Relaxed structures from a DFT study of Ca in place of Li at the 180° domain wall on (11-20) in R3c LiNbO3

They can include metastable forms and reference structures, such as a clean host or a free molecule. Learned potentials proposed many of the starting structures, and made any amorphous part.

The defect with the wall at one place (CaLi43Nb44O132, charge +1), relaxed in r2SCAN+rVV10:
220
Lattice="9.2254 2.9541 0 -9.2254 5.9081 0 4.6119 1.4767 28.1051" pbc="T T T"
O -1.567 2.244 0.31
O -6.185 5.208 0.313
O 3.059 4.892 0.357
O -1.555 7.841 0.355
O 3.146 2.04 0.637
O -1.463 4.988 0.637
Nb -2.815 3.515 1.33
Nb 4.1 3.522 1.266
Li 0.194 3.566 1.348
Li 7.053 3.567 1.312
Nb -7.419 6.455 1.32
Li -4.428 6.52 1.344
Nb -0.519 6.478 1.27
Li 2.446 6.526 1.317
O 5.471 4.98 1.973
O 0.853 7.93 1.971
O 5.455 2.266 2.215
O 0.845 5.223 2.215
O 0.876 1.926 2.274
O -3.738 4.886 2.274
O -1.423 3.392 2.832
O -6.036 6.346 2.836
O 3.18 3.746 2.934
O -1.437 6.695 2.935
O 7.784 3.5 3.164
O 3.174 6.458 3.168
Nb -0.524 2.026 3.826
Li 2.483 2.071 3.818
Nb -5.141 4.984 3.838
Li -2.13 5.023 3.826
Nb 1.777 4.984 3.848
Li 4.757 4.985 3.849
Nb -2.84 7.942 3.849
Li 0.145 7.936 3.847
O 0.874 3.486 4.51
O -3.74 6.442 4.513
O 0.873 0.767 4.736
O -3.737 3.727 4.737
O 5.511 3.397 4.829
O 0.9 6.35 4.83
O 3.206 4.871 5.387
O -1.407 7.828 5.384
O -1.431 2.249 5.476
O -6.045 5.201 5.485
O 3.178 2.008 5.705
O -1.432 4.964 5.705
Nb -2.829 3.501 6.382
Li 0.175 3.546 6.391
Nb 4.082 3.505 6.37
Li 7.064 3.506 6.369
Nb -7.449 6.46 6.381
Li -4.431 6.502 6.396
Nb -0.531 6.464 6.364
Li 2.454 6.458 6.368
O 5.48 4.978 7.05
O 0.866 7.933 7.051
O 5.484 2.268 7.283
O 0.872 5.22 7.28
O 0.883 1.915 7.381
O -3.728 4.866 7.385
O -1.43 3.404 7.943
O -6.044 6.361 7.945
O 3.151 3.744 8.004
O -1.463 6.697 7.998
O 7.775 3.501 8.243
O 3.165 6.454 8.245
Nb -0.503 2.028 8.892
Li 2.494 2.09 8.873
Nb -5.119 4.99 8.887
Li -2.114 5.043 8.867
Nb 1.791 5 8.944
Li 4.747 5.044 8.898
Li 0.136 8 8.903
Nb -2.815 7.95 8.953
O 0.842 3.514 9.577
O -3.77 6.464 9.579
O 5.365 3.412 9.862
O 9.964 3.725 9.902
O 0.753 6.369 9.855
O 5.351 6.674 9.907
O 3.073 4.844 10.502
O 7.685 5.16 10.54
O -1.537 7.799 10.492
O 3.073 8.116 10.536
O 2.973 2.105 10.819
O -1.64 5.057 10.82
Nb -2.597 3.56 11.414
Nb -7.201 6.515 11.425
Li 1.341 3.543 11.507
Li 8.288 3.515 11.487
Nb 4.319 3.599 11.478
Li -3.283 6.492 11.517
Nb -0.283 6.54 11.485
Li 3.668 6.476 11.489
O 0.643 8.037 12.148
O 5.26 5.08 12.153
O 0.669 1.9 12.39
O -3.943 4.838 12.401
O 0.634 5.168 12.442
O 5.23 2.222 12.463
O 2.93 3.705 13.021
O -1.686 6.667 13.009
O -1.698 3.357 13.13
O -6.3 6.3 13.12
O 7.562 3.611 13.361
O 2.95 6.553 13.356
Li 3.634 2.076 13.978
Li -0.999 5.027 13.971
Nb 2.041 5.058 14.012
Li 5.956 5.093 14.013
Nb 8.945 5.106 13.985
Nb -2.59 8.024 13.989
Li 1.336 8.031 14.01
Nb 4.34 8.03 14.007
O 0.609 3.639 14.701
O -4.014 6.585 14.685
O 5.246 3.416 14.931
O 0.602 6.323 14.867
O 9.847 3.767 14.994
O 5.211 6.677 15.044
O 7.528 5.198 15.623
O 2.915 8.143 15.585
O 2.909 4.867 15.68
O -1.747 7.79 15.656
O 2.933 2.177 15.883
O -1.724 5.097 15.906
Li 8.248 3.538 16.55
Nb 11.255 3.61 16.487
Nb -0.321 6.472 16.492
Li 1.344 3.61 16.588
Nb 4.353 3.588 16.568
Li 3.587 6.539 16.6
Nb 6.601 6.51 16.563
Li -3.312 6.555 16.569
O 0.548 8.079 17.029
O 5.209 5.117 17.276
O 9.842 4.853 17.546
O 5.197 7.839 17.512
O 5.222 2.259 17.569
O 0.62 5.262 17.575
O 2.911 3.699 18.156
O -1.651 6.717 18.174
O 2.853 9.285 18.199
O 7.497 6.389 18.253
O 7.581 3.606 18.497
O 2.857 6.587 18.537
Li 3.609 2.088 19.147
Nb 8.875 5.156 19.128
Nb 2.045 4.99 19.193
Li -1.004 5.121 19.212
Li 5.879 5.101 19.203
Nb -2.589 8.019 19.165
Ca 1.046 8.036 19.158
Nb 4.323 8.028 19.153
O 0.613 3.654 19.82
O -4.026 6.607 19.813
O 5.235 3.408 20.075
O 0.556 6.172 20.175
O 5.162 6.709 20.172
O 9.753 3.92 20.292
O 7.454 5.246 20.714
O 2.848 8.235 20.725
O 2.942 4.877 20.822
O -1.63 7.838 20.768
O 2.917 2.184 21.072
O -1.765 5.129 21.095
Nb 4.36 3.581 21.741
Li 8.239 3.639 21.71
Li -3.322 6.508 21.745
Li 3.6 6.587 21.73
Li 1.322 3.595 21.76
Nb 11.251 3.662 21.808
Nb -0.323 6.501 21.846
Nb 6.614 6.549 21.771
O 5.223 5.106 22.419
O 0.625 8.039 22.367
O 5.177 7.815 22.648
O 5.232 2.233 22.708
O 9.85 4.89 22.703
O 0.588 5.155 22.774
O 2.922 3.732 23.291
O -1.723 6.671 23.3
O 7.536 6.351 23.4
O 2.929 9.329 23.424
O 7.543 3.626 23.618
O 2.904 6.589 23.63
Li 3.662 2.145 24.308
Nb 6.632 2.153 24.32
Li 5.916 5.041 24.323
Li -0.963 5.072 24.327
Nb 2.048 5.067 24.306
Li 1.319 7.977 24.317
Nb 4.333 8.021 24.328
Nb 8.936 5.081 24.351
O 0.638 3.609 24.996
O -3.972 6.557 24.966
O 5.234 3.349 25.19
O 0.621 6.315 25.204
O 9.839 3.708 25.312
O 5.234 6.665 25.303
O 2.98 4.84 25.925
O 7.533 5.172 25.867
O -1.639 7.796 25.915
O 2.929 8.127 25.864
O 12.18 5.079 26.169
O 7.564 8.036 26.175
Li 1.37 3.528 26.845
Li 8.242 3.534 26.809
Li -3.238 6.48 26.83
Li 3.626 6.491 26.805
Nb 6.62 6.557 26.848
Nb 2.012 9.503 26.833
Nb 4.319 3.563 26.907
Nb -0.275 6.518 26.885
O 5.278 5.058 27.502
O 0.664 8.017 27.507
O 5.378 2.209 27.781
O 9.996 4.849 27.827
O 0.765 5.165 27.787
O 5.378 7.799 27.82

The defect with the wall at one place (CaLi43Nb44O132, charge +1), relaxed in r2SCAN+rVV10:
220
Lattice="9.2254 2.9541 0 -9.2254 5.9081 0 4.6119 1.4767 28.1051" pbc="T T T"
O -1.575 2.274 0.286
O 3.038 4.913 0.324
O -6.19 5.227 0.276
O -1.576 7.864 0.32
O 3.137 2.061 0.603
O -1.476 5.014 0.602
Nb 4.095 3.558 1.196
Nb -0.526 6.511 1.207
Nb 1.781 0.578 1.269
Nb -2.821 3.518 1.263
Li 0.157 3.575 1.291
Li 7.055 3.595 1.272
Li -4.443 6.534 1.301
Li 2.435 6.557 1.27
O 5.463 4.992 1.937
O 0.854 7.944 1.932
O 0.864 1.95 2.226
O 5.441 2.28 2.185
O -3.731 4.897 2.248
O 0.829 5.218 2.174
O -1.431 3.414 2.804
O -6.041 6.36 2.792
O 3.196 3.761 2.913
O -1.428 6.726 2.904
O 7.773 3.52 3.139
O 3.162 6.461 3.144
Nb -0.542 2.059 3.795
Li 2.498 2.091 3.754
Nb -5.137 5.002 3.773
Li -2.135 5.042 3.761
Nb 1.778 4.965 3.768
Li 4.767 4.979 3.797
Nb -2.841 7.949 3.79
Li 0.162 7.949 3.793
O 0.89 3.479 4.485
O -3.713 6.441 4.469
O 0.897 0.795 4.651
O -3.748 3.702 4.715
O 5.513 3.394 4.828
O 0.877 6.305 4.778
O 3.196 4.874 5.406
O -5.979 5.237 5.44
O -1.417 7.838 5.368
O -1.41 2.251 5.463
O 3.222 2.021 5.69
O -1.435 4.941 5.667
Nb 1.82 0.645 6.276
Nb 4.123 3.561 6.345
Nb -0.531 6.462 6.27
Li 2.474 6.532 6.333
Nb -2.854 3.53 6.351
Li 0.156 3.508 6.371
Li 7.137 3.533 6.382
Li -4.414 6.47 6.351
O 0.951 7.9 6.812
O 5.515 4.955 7.06
O 5.526 2.232 7.296
O 0.883 5.219 7.329
O 0.879 1.855 7.359
O -3.723 4.858 7.354
O -1.412 3.418 7.94
O 3.228 3.684 8.037
O -6.077 6.308 7.958
O -1.355 6.694 7.983
O 7.867 3.485 8.321
O 3.142 6.465 8.281
Nb 1.849 4.915 8.911
Nb -5.137 5.006 8.948
Li -2.109 5.029 8.93
Ca 0.453 7.944 8.941
Nb -2.824 7.951 8.936
Li 2.502 1.997 8.995
Nb -0.546 2.127 8.976
Li 4.845 4.97 8.986
O 0.886 3.463 9.604
O -3.7 6.419 9.596
O 5.49 6.663 9.859
O 5.562 3.362 9.956
O 10.168 3.899 9.96
O 0.971 6.152 10.075
O 3.27 4.825 10.498
O -1.349 7.744 10.509
O 7.783 5.194 10.606
O 3.131 8.141 10.553
O 3.263 1.988 10.879
O -1.418 4.933 10.855
Li 0.179 3.522 11.542
Li 7.124 3.484 11.513
Li 2.485 6.432 11.493
Li -4.403 6.516 11.527
Nb 6.365 6.49 11.525
Nb 4.111 3.522 11.555
Nb 11.048 3.57 11.63
Nb -0.527 6.409 11.59
O 5.502 4.965 12.202
O 0.875 7.939 12.15
O 5.548 2.256 12.432
O -3.732 4.884 12.492
O 0.875 5.181 12.487
O 0.912 1.961 12.558
O -1.422 3.385 13.075
O -6.003 6.354 13.084
O 3.189 3.721 13.183
O -1.429 6.65 13.207
O 7.821 3.482 13.413
O 3.181 6.446 13.401
Li 2.462 2.045 14.11
Nb 6.392 2.049 14.111
Li -2.162 4.972 14.091
Nb 1.789 4.99 14.134
Li 4.808 5.029 14.106
Nb 8.677 5.004 14.089
Nb 4.093 7.918 14.103
Li 0.181 8.001 14.1
O -3.754 6.468 14.75
O 0.862 3.508 14.78
O 10.103 3.756 14.988
O 5.49 6.721 14.974
O 5.491 3.406 15.086
O 0.885 6.363 15.095
O -1.43 7.852 15.648
O 3.191 4.899 15.65
O 7.745 5.231 15.709
O 3.139 8.183 15.699
O 3.16 2.035 15.959
O -1.456 4.992 15.952
Nb 4.104 3.514 16.63
Li 0.128 3.588 16.628
Li 7.101 3.579 16.588
Li -4.489 6.544 16.613
Nb -0.513 6.475 16.616
Li 2.483 6.536 16.593
Nb 11 3.551 16.668
Nb 6.405 6.507 16.69
O 5.446 5.013 17.286
O 0.835 7.962 17.291
O 5.345 2.271 17.604
O 9.959 4.905 17.571
O 0.727 5.221 17.611
O 5.347 7.862 17.564
O 3.053 3.702 18.245
O 7.68 6.35 18.199
O -1.558 6.661 18.243
O 3.072 9.294 18.202
O 7.574 3.606 18.526
O 2.965 6.554 18.526
Li 3.666 2.068 19.206
Li -0.941 5.027 19.2
Li 5.917 5.026 19.236
Nb 2.011 5.07 19.154
Nb 8.927 5.079 19.217
Nb -2.595 8.023 19.159
Li 1.313 7.981 19.232
Nb 4.306 8.046 19.207
O 0.641 3.614 19.862
O -3.967 6.572 19.859
O 5.265 3.371 20.103
O 0.656 6.327 20.103
O 9.849 3.708 20.163
O 5.236 6.667 20.163
O 7.534 5.202 20.721
O 2.922 8.156 20.725
O 2.932 4.848 20.823
O -1.677 7.807 20.823
O 2.937 2.136 21.056
O -1.673 5.094 21.052
Li 1.354 3.609 21.737
Nb 4.334 3.61 21.736
Li 8.242 3.57 21.714
Nb 11.252 3.609 21.726
Li 3.628 6.522 21.706
Li -3.26 6.565 21.735
Nb -0.274 6.56 21.737
Nb 6.635 6.567 21.714
O 5.237 5.108 22.398
O 0.625 8.06 22.401
O 9.848 4.867 22.625
O 5.238 7.826 22.624
O 5.21 2.243 22.719
O 0.6 5.197 22.718
O 2.905 3.723 23.276
O -1.707 6.674 23.273
O 7.541 6.345 23.365
O 2.929 9.301 23.373
O 7.543 3.63 23.594
O 2.932 6.586 23.594
Li 3.657 2.135 24.257
Nb 6.641 2.13 24.253
Li 5.935 5.048 24.28
Li -0.954 5.088 24.258
Nb 2.028 5.089 24.259
Nb 8.94 5.093 24.27
Li 1.315 8 24.284
Nb 4.333 8.042 24.269
O 0.63 3.616 24.938
O -3.982 6.569 24.94
O 5.238 3.375 25.169
O 0.626 6.326 25.172
O 9.838 3.729 25.273
O 5.227 6.679 25.27
O 7.54 5.19 25.832
O 2.929 8.142 25.834
O 2.958 4.85 25.893
O -1.653 7.805 25.887
O 12.171 5.095 26.135
O 7.56 8.047 26.132
Li 1.363 3.551 26.787
Nb 4.32 3.594 26.833
Li 8.223 3.55 26.756
Nb 11.229 3.604 26.775
Li -3.251 6.503 26.792
Li 3.616 6.503 26.762
Nb -0.3 6.552 26.842
Nb 6.613 6.565 26.781
O 5.267 5.081 27.465
O 0.655 8.039 27.468
O 5.356 2.226 27.745
O 9.985 4.875 27.795
O 0.744 5.183 27.751
O 5.371 7.824 27.791

The defect with the wall at one place (CaLi43Nb44O132, charge +1), relaxed in r2SCAN+rVV10:
220
Lattice="9.2254 2.9541 0 -9.2254 5.9081 0 4.6119 1.4767 28.1051" pbc="T T T"
O -1.582 2.264 0.299
O 3.041 4.901 0.339
O -6.194 5.217 0.3
O -1.571 7.855 0.341
O 3.132 2.049 0.62
O -1.48 5.002 0.621
Nb 4.086 3.54 1.233
Nb -0.522 6.492 1.231
Nb -2.827 3.512 1.287
Li 0.177 3.574 1.317
Li 7.04 3.583 1.286
Nb -7.435 6.463 1.289
Li -4.437 6.526 1.32
Li 2.432 6.534 1.289
O 5.457 4.986 1.955
O 0.845 7.94 1.956
O 5.439 2.27 2.2
O 0.827 5.226 2.201
O 0.862 1.935 2.26
O -3.75 4.888 2.261
O -1.439 3.405 2.82
O -6.05 6.358 2.82
O 3.171 3.757 2.918
O -1.442 6.713 2.919
O 7.767 3.515 3.146
O 3.159 6.466 3.15
Nb -0.536 2.044 3.79
Li 2.474 2.085 3.788
Nb -5.15 4.997 3.8
Li -2.139 5.038 3.792
Nb 1.769 4.985 3.819
Li 4.747 4.983 3.821
Nb -2.842 7.936 3.812
Li 0.135 7.932 3.82
O 0.87 3.486 4.491
O -3.743 6.443 4.493
O 0.856 0.762 4.712
O -3.753 3.725 4.724
O 5.506 3.397 4.817
O 0.894 6.351 4.818
O 3.2 4.873 5.374
O -1.412 7.831 5.373
O -1.433 2.257 5.464
O -6.047 5.214 5.465
O 3.168 2.012 5.688
O -1.439 4.97 5.687
Nb -2.829 3.493 6.343
Nb 4.09 3.506 6.331
Li 7.065 3.507 6.349
Nb -7.462 6.462 6.34
Nb -0.533 6.468 6.34
Li 2.452 6.467 6.342
Li 0.174 3.548 6.359
Li -4.433 6.501 6.361
O 5.481 4.98 7.035
O 0.866 7.935 7.035
O 5.478 2.266 7.267
O 0.875 5.213 7.263
O 0.871 1.923 7.35
O -3.727 4.864 7.374
O -1.433 3.418 7.934
O -6.054 6.36 7.931
O 3.161 3.737 7.992
O -1.47 6.698 7.982
O 7.77 3.51 8.242
O 3.174 6.448 8.234
Li 2.472 2.084 8.842
Nb -5.117 5.001 8.84
Li -2.132 5.035 8.85
Nb -0.508 2.047 8.864
Nb 1.815 4.969 8.906
Li 4.753 5.038 8.876
Nb -2.814 7.938 8.931
Li 0.158 8.013 8.881
O 0.841 3.516 9.577
O -3.781 6.459 9.565
O 10.01 3.772 9.837
O 0.737 6.34 9.797
O 5.37 3.42 9.857
O 5.365 6.664 9.903
O 3.072 4.849 10.513
O 7.698 5.165 10.548
O -1.579 7.786 10.478
O 3.095 8.119 10.518
O 2.988 2.131 10.8
O -1.67 5.054 10.821
Nb -2.653 3.506 11.41
Nb -0.33 6.442 11.384
Nb -7.194 6.516 11.359
Li 1.35 3.545 11.52
Li 8.277 3.476 11.48
Nb 4.328 3.578 11.458
Li -3.311 6.492 11.511
Li 3.578 6.479 11.52
O 0.622 8.046 11.914
O 5.27 5.08 12.179
O -3.962 4.834 12.42
O 0.68 1.851 12.452
O 5.254 2.236 12.462
O 0.654 5.234 12.467
O 2.942 3.689 13.039
O -1.616 6.71 13.04
O -1.687 3.393 13.139
O -6.326 6.291 13.093
O 7.631 3.575 13.385
O 2.887 6.564 13.428
Li 3.617 2.058 14.022
Nb 8.888 5.161 14.004
Nb -2.582 8.018 14.039
Ca 1.068 8.039 14.046
Nb 4.341 8.024 14.038
Nb 2.056 4.983 14.081
Li -1 5.096 14.084
Li 5.912 5.112 14.095
O 0.643 3.638 14.716
O -4 6.591 14.702
O 5.268 3.403 14.964
O 0.579 6.165 15.059
O 5.17 6.696 15.072
O 9.765 3.909 15.195
O 7.473 5.232 15.602
O 2.866 8.221 15.618
O 2.952 4.864 15.715
O -1.631 7.812 15.653
O 2.941 2.177 15.956
O -1.744 5.118 15.979
Li 1.329 3.595 16.645
Nb 4.374 3.578 16.623
Li 8.247 3.625 16.588
Li -3.309 6.51 16.621
Nb 6.626 6.539 16.65
Li 3.612 6.577 16.618
Nb 11.259 3.657 16.678
Nb -0.311 6.496 16.723
O 5.227 5.103 17.306
O 0.624 8.034 17.251
O 5.192 7.822 17.534
O 5.24 2.233 17.598
O 9.867 4.902 17.593
O 0.595 5.156 17.664
O 2.936 3.729 18.192
O -1.711 6.665 18.2
O 7.528 6.343 18.286
O 2.915 9.32 18.308
O 7.542 3.624 18.513
O 2.904 6.588 18.524
Li 3.644 2.116 19.2
Nb 6.643 2.134 19.203
Li -0.975 5.045 19.22
Nb 2.054 5.055 19.193
Li 5.938 5.064 19.2
Nb 8.953 5.069 19.23
Li 1.334 8 19.191
Nb 4.344 8.014 19.204
O -3.996 6.578 19.85
O 0.617 3.627 19.884
O 5.222 3.381 20.08
O 0.609 6.344 20.091
O 9.828 3.709 20.19
O 5.222 6.671 20.18
O 2.934 4.87 20.838
O 7.517 5.192 20.758
O -1.685 7.826 20.828
O 2.916 8.146 20.756
O 2.917 2.145 21.074
O -1.7 5.102 21.079
Li 8.264 3.578 21.747
Li -3.27 6.523 21.746
Nb -0.26 6.535 21.747
Li 3.645 6.535 21.741
Nb 2.04 9.49 21.741
Li 1.345 3.573 21.759
Nb 4.341 3.581 21.755
Nb 6.647 6.544 21.751
O 5.233 5.093 22.408
O 0.62 8.051 22.413
O 9.838 4.856 22.649
O 5.222 7.807 22.647
O 5.222 2.229 22.716
O 0.609 5.182 22.721
O 2.914 3.719 23.284
O -1.703 6.676 23.284
O 7.543 6.348 23.396
O 2.93 9.301 23.394
O 7.536 3.628 23.618
O 2.924 6.579 23.617
Li 3.654 2.126 24.285
Li 5.932 5.032 24.305
Li -0.957 5.082 24.281
Nb 2.034 5.074 24.283
Nb 8.95 5.074 24.294
Nb -2.577 8.027 24.28
Li 1.317 7.99 24.303
Nb 4.331 8.031 24.296
O 0.637 3.608 24.955
O -3.978 6.563 24.953
O 5.231 3.359 25.185
O 0.621 6.314 25.185
O 9.84 3.714 25.293
O 5.227 6.669 25.292
O 2.964 4.844 25.908
O 7.541 5.179 25.854
O -1.649 7.798 25.909
O 2.928 8.133 25.853
O 12.17 5.086 26.154
O 7.557 8.041 26.152
Li 1.36 3.533 26.812
Li 8.233 3.544 26.783
Nb 11.231 3.599 26.808
Li -3.254 6.488 26.811
Li 3.621 6.497 26.783
Nb 6.619 6.551 26.803
Nb 4.321 3.579 26.86
Nb -0.293 6.535 26.858
O 5.268 5.069 27.486
O 0.656 8.022 27.488
O 5.357 2.216 27.767
O 9.984 4.857 27.811
O 0.742 5.17 27.766
O 5.37 7.813 27.812

The defect with the wall at one place (CaLi43Nb44O132, charge +1), relaxed in r2SCAN+rVV10:
220
Lattice="9.2254 2.9541 0 -9.2254 5.9081 0 4.6119 1.4767 28.1051" pbc="T T T"
O -1.579 2.262 0.295
O 3.036 4.904 0.342
O -6.192 5.215 0.295
O -1.576 7.858 0.343
O 3.133 2.051 0.62
O -1.48 5.005 0.62
Nb 4.083 3.546 1.23
Nb -0.528 6.499 1.229
Nb -2.825 3.517 1.295
Li 0.167 3.573 1.318
Li 7.041 3.588 1.287
Nb -7.437 6.47 1.295
Li -4.445 6.526 1.32
Li 2.43 6.54 1.288
O 5.459 4.984 1.954
O 0.847 7.939 1.953
O 5.432 2.271 2.203
O 0.821 5.227 2.203
O 0.864 1.938 2.252
O -3.747 4.891 2.254
O -1.434 3.404 2.813
O -6.046 6.358 2.813
O 3.174 3.763 2.925
O -1.439 6.719 2.925
O 7.764 3.512 3.15
O 3.155 6.464 3.151
Nb -0.539 2.042 3.801
Li 2.479 2.084 3.793
Nb -5.153 4.996 3.806
Li -2.134 5.038 3.794
Nb 1.764 4.987 3.812
Li 4.757 4.985 3.816
Nb -2.849 7.939 3.81
Li 0.145 7.937 3.814
O 0.872 3.488 4.489
O -3.741 6.443 4.492
O 0.862 0.763 4.705
O -3.75 3.722 4.713
O 5.502 3.393 4.83
O 0.889 6.349 4.829
O 3.19 4.886 5.393
O -1.423 7.842 5.392
O -1.428 2.265 5.455
O -6.043 5.218 5.455
O 3.176 2.023 5.696
O -1.436 4.98 5.695
Nb 4.079 3.533 6.335
Li 7.069 3.548 6.35
Nb -0.535 6.491 6.336
Li 2.459 6.503 6.346
Nb 1.75 0.581 6.353
Nb -2.849 3.527 6.354
Li 0.141 3.532 6.355
Li -4.467 6.487 6.361
O 5.499 4.972 7.034
O 0.884 7.927 7.037
O 0.876 1.934 7.332
O 5.487 2.248 7.285
O 0.876 5.187 7.27
O -3.721 4.875 7.356
O -1.418 3.406 7.919
O -6.033 6.356 7.908
O 3.206 3.726 8.027
O -1.424 6.686 8.017
O 7.789 3.5 8.252
O 3.181 6.44 8.251
Nb -0.545 2.056 8.902
Li 2.465 2.054 8.868
Nb -5.158 5.01 8.883
Li -2.154 4.998 8.883
Nb 1.786 4.963 8.882
Li 4.788 5.015 8.894
Nb -2.817 7.923 8.898
Li 0.197 7.986 8.92
O 0.874 3.493 9.596
O -3.733 6.441 9.575
O 10.12 3.788 9.768
O 5.472 6.677 9.836
O 5.507 3.395 9.934
O 0.859 6.306 9.879
O 3.187 4.88 10.518
O -1.445 7.822 10.483
O 3.19 8.202 10.534
O 7.767 5.224 10.562
O 3.19 2.037 10.781
O -1.474 4.956 10.786
Nb 1.837 0.673 11.417
Li 7.178 3.544 11.441
Nb 4.174 3.551 11.419
Nb -0.491 6.443 11.389
Li -4.427 6.514 11.434
Li 2.479 6.552 11.423
Li 0.153 3.558 11.467
Nb 6.389 6.489 11.468
O 0.871 7.95 11.875
O 5.477 4.984 12.168
O -3.889 4.868 12.431
O 0.725 1.864 12.464
O 5.379 2.238 12.466
O 0.747 5.241 12.476
O -1.533 3.427 13.072
O 3.1 3.661 13.095
O -6.227 6.299 13.071
O -1.429 6.723 13.102
O 7.658 3.557 13.403
O 2.898 6.552 13.438
Nb 2.047 4.945 14.019
Nb -2.608 7.998 14.015
Ca 1.012 7.995 14.047
Li 3.649 2.026 14.06
Li 5.84 5.049 14.14
Li -0.933 5.085 14.11
Nb 8.829 5.151 14.076
Nb 4.297 8.013 14.065
O 0.679 3.597 14.721
O -3.967 6.555 14.707
O 5.311 3.362 14.996
O 0.622 6.128 15.101
O 5.175 6.67 15.059
O 9.781 3.877 15.204
O 7.467 5.228 15.58
O 2.873 8.204 15.601
O 2.962 4.827 15.695
O -1.615 7.776 15.662
O 2.965 2.143 15.955
O -1.726 5.091 15.973
Li 1.344 3.622 16.641
Nb 4.358 3.585 16.631
Li 8.223 3.585 16.591
Li -3.293 6.538 16.625
Li 3.569 6.538 16.602
Nb 11.253 3.654 16.68
Nb -0.312 6.503 16.722
Nb 6.601 6.563 16.665
O 5.23 5.097 17.31
O 0.637 8.026 17.267
O 5.201 7.817 17.524
O 5.228 2.233 17.616
O 9.879 4.898 17.589
O 0.581 5.148 17.688
O 2.928 3.719 18.191
O -1.72 6.652 18.206
O 7.528 6.33 18.274
O 2.917 9.305 18.306
O 7.545 3.615 18.509
O 2.907 6.576 18.519
Li 3.648 2.112 19.195
Nb 6.639 2.127 19.199
Li -0.967 5.042 19.215
Nb 2.043 5.052 19.191
Li 5.939 5.051 19.204
Nb 8.957 5.059 19.23
Li 1.335 7.993 19.196
Nb 4.337 8.008 19.21
O 0.613 3.613 19.891
O -3.999 6.565 19.852
O 5.222 3.375 20.084
O 0.612 6.34 20.098
O 9.829 3.7 20.186
O 5.222 6.664 20.173
O 2.926 4.862 20.837
O 7.517 5.188 20.752
O -1.689 7.821 20.828
O 2.917 8.139 20.753
O 2.917 2.135 21.072
O -1.7 5.095 21.076
Li 8.257 3.572 21.748
Li 3.639 6.525 21.743
Nb 2.039 9.486 21.744
Li 1.344 3.572 21.763
Nb 4.337 3.578 21.756
Li -3.269 6.523 21.75
Nb -0.266 6.532 21.751
Nb 6.648 6.539 21.75
O 5.231 5.091 22.405
O 0.619 8.049 22.413
O 9.839 4.85 22.648
O 5.222 7.802 22.645
O 5.217 2.226 22.717
O 0.604 5.18 22.723
O 2.909 3.717 23.283
O -1.708 6.674 23.282
O 7.544 6.345 23.394
O 2.931 9.298 23.394
O 7.534 3.627 23.617
O 2.922 6.578 23.617
Li 3.655 2.128 24.286
Li 5.926 5.025 24.304
Li -0.957 5.085 24.283
Nb 2.031 5.074 24.286
Nb 8.947 5.072 24.294
Nb -2.58 8.027 24.284
Li 1.311 7.983 24.304
Nb 4.331 8.028 24.295
O 0.636 3.603 24.955
O -3.977 6.558 24.954
O 5.229 3.354 25.183
O 0.619 6.309 25.185
O 9.838 3.71 25.292
O 5.226 6.665 25.291
O 2.965 4.842 25.906
O 7.541 5.179 25.855
O -1.647 7.796 25.906
O 2.929 8.132 25.854
O 12.168 5.084 26.154
O 7.555 8.038 26.152
Li 1.363 3.533 26.815
Li 8.23 3.54 26.784
Nb 11.227 3.596 26.805
Li -3.251 6.487 26.814
Li 3.619 6.494 26.784
Nb 6.615 6.55 26.802
Nb 4.32 3.575 26.866
Nb -0.294 6.529 26.866
O 5.268 5.068 27.486
O 0.655 8.021 27.487
O 5.361 2.213 27.765
O 9.98 4.857 27.814
O 0.747 5.167 27.765
O 5.366 7.812 27.813
